Relaxed structures: Fd-3m ZrW2(100) on P4/nmm CaHBr(001)

1 cell of ZrW2(100) on 2 of CaHBr(001), with [01-1] along [110]; the film is strained by +1.0% and +1.0% in the plane and −0.8% along its normal. The learned potential PET-MAD placed the film on the substrate, for up to three pairs of terminations. DFT then relaxed up to 6 Å on each side of the interface, with the rest of the substrate held and the rest of the film rigid, and the same atoms of each slab alone.

The interface (12 Br, 12 Ca, 12 H, 14 W and 7 Zr atoms), relaxed in r2SCAN+rVV10:
57
Lattice="3.8405 3.8405 0 -3.8405 3.8405 0 0 0 50.4" pbc="T T F"
Br -1.922 3.845 7.537
Br 1.919 3.845 7.537
Ca -0.001 1.923 8.894
Ca -0.001 5.763 8.894
H -0.001 0.002 10.181
H 1.914 1.922 10.18
H -0.001 3.843 10.181
H 1.914 5.762 10.18
Ca -1.926 3.843 11.475
Ca 1.914 3.843 11.475
Br 0 1.92 12.775
Br 0 5.761 12.775
Br -1.92 3.841 15.446
Br 1.92 3.841 15.446
Ca 0 1.92 16.758
Ca 0 5.761 16.758
H 0 0 18.05
H -1.92 1.92 18.05
H 1.92 1.92 18.05
H 0 3.841 18.05
Ca -1.92 3.841 19.343
Ca 1.92 3.841 19.343
Br 0 1.92 20.655
Br 0 5.761 20.655
Br -1.92 3.841 23.326
Br 1.92 3.841 23.326
Ca -0.001 1.919 24.609
Ca -0.001 5.76 24.653
H 0.001 0.019 25.943
H -1.901 1.921 25.943
H 1.897 1.917 25.943
H -0.003 3.818 25.943
Ca -1.922 3.839 27.192
Ca 1.917 3.838 27.244
Br -0.002 5.76 28.473
Br -0.004 1.917 28.55
W 1.023 2.956 30.909
W 2.783 4.718 30.908
Zr -0.018 5.757 31.701
W 0.944 0.954 32.61
W -0.981 2.88 32.61
Zr 1.902 3.837 33.623
W -0.98 4.796 34.509
W 0.941 6.717 34.509
Zr -0.019 1.916 35.467
W 2.861 2.876 36.403
W 0.942 4.796 36.401
Zr -1.94 3.836 37.346
W 0.947 2.882 38.292
W 2.857 4.791 38.29
Zr -0.018 5.755 39.238
W 0.942 0.957 40.172
W -0.975 2.873 40.17
Zr 1.904 3.835 41.111
W -0.965 4.81 41.987
W 0.931 6.705 41.984
Zr -0.021 1.92 42.756

The strained slab of Fd-3m ZrW2(100) alone (14 W and 7 Zr atoms), relaxed in r2SCAN+rVV10:
21
Lattice="3.8405 3.8405 0 -3.8405 3.8405 0 0 0 25.6" pbc="T T F"
W 0.994 2.926 6.88
W 2.796 4.742 6.88
Zr -0.025 5.754 7.657
W 0.939 0.948 8.571
W -0.989 2.878 8.571
Zr 1.895 3.834 9.546
W -0.982 4.797 10.471
W 0.932 6.711 10.471
Zr -0.025 1.913 11.424
W 2.855 2.873 12.358
W 0.935 4.793 12.356
Zr -1.946 3.833 13.3
W 0.941 2.879 14.246
W 2.85 4.789 14.244
Zr -0.024 5.752 15.193
W 0.936 0.954 16.126
W -0.981 2.871 16.124
Zr 1.898 3.832 17.065
W -0.971 4.808 17.942
W 0.925 6.703 17.938
Zr -0.027 1.918 18.71

The interface (12 Br, 12 Ca, 12 H, 14 W and 7 Zr atoms), relaxed in r2SCAN+rVV10:
57
Lattice="3.8405 3.8405 0 -3.8405 3.8405 0 0 0 50.4" pbc="T T F"
Br -1.922 3.845 7.527
Br 1.919 3.845 7.527
Ca -0.001 1.923 8.884
Ca -0.001 5.763 8.884
H -0.001 0.002 10.171
H 1.914 1.922 10.17
H -0.001 3.843 10.171
H 1.914 5.762 10.17
Ca -1.926 3.843 11.464
Ca 1.914 3.843 11.464
Br 0 1.92 12.764
Br 0 5.761 12.764
Br -1.92 3.841 15.436
Br 1.92 3.841 15.436
Ca 0 1.92 16.747
Ca 0 5.761 16.747
H 0 0 18.04
H -1.92 1.92 18.04
H 1.92 1.92 18.04
H 0 3.841 18.04
Ca -1.92 3.841 19.333
Ca 1.92 3.841 19.333
Br 0 1.92 20.645
Br 0 5.761 20.645
Br -1.92 3.841 23.316
Br 1.92 3.841 23.316
Ca 0.002 1.922 24.598
Ca 0.002 5.763 24.645
H 0.004 0.019 25.917
H -1.901 1.925 25.916
H 1.904 1.918 25.916
H -0.002 3.824 25.916
Ca -1.918 3.843 27.225
Ca 1.922 3.842 27.181
Br 0 1.92 28.475
Br 0.001 5.761 28.494
Zr 0.033 1.956 31.289
W -2.872 2.889 32.083
W -0.886 4.874 32.068
Zr 1.961 3.881 33.001
W -0.919 2.927 33.878
W -2.833 4.841 33.877
Zr 0.046 5.806 34.819
W -0.911 1.008 35.778
W 1.002 2.921 35.776
Zr -1.873 3.887 36.709
W 1.008 4.846 37.654
W -0.912 6.766 37.652
Zr 0.047 1.963 38.611
W -2.833 2.925 39.553
W -0.911 4.846 39.555
Zr 1.971 3.885 40.488
W -0.909 2.926 41.437
W -2.824 4.84 41.437
Zr 0.051 5.808 42.3
W 1.07 2.987 43.117
W 2.871 4.791 43.121

The strained slab of Fd-3m ZrW2(100) alone (14 W and 7 Zr atoms), relaxed in r2SCAN+rVV10:
21
Lattice="3.8405 3.8405 0 -3.8405 3.8405 0 0 0 25.6" pbc="T T F"
Zr 0.631 2.532 6.884
W -2.281 3.46 7.681
W -0.298 5.443 7.681
Zr 2.551 4.452 8.59
W -0.331 3.494 9.467
W -2.248 5.411 9.466
Zr 0.631 6.372 10.41
W -0.325 1.575 11.366
W 1.587 3.488 11.366
Zr -1.289 4.452 12.298
W 1.592 5.412 13.243
W -0.328 7.332 13.241
Zr 0.631 2.529 14.2
W -2.25 3.49 15.142
W -0.327 5.412 15.144
Zr 2.555 4.45 16.077
W -0.325 3.491 17.026
W -2.24 5.405 17.025
Zr 0.635 6.373 17.889
W -0.385 1.516 18.71
W 1.654 3.553 18.706
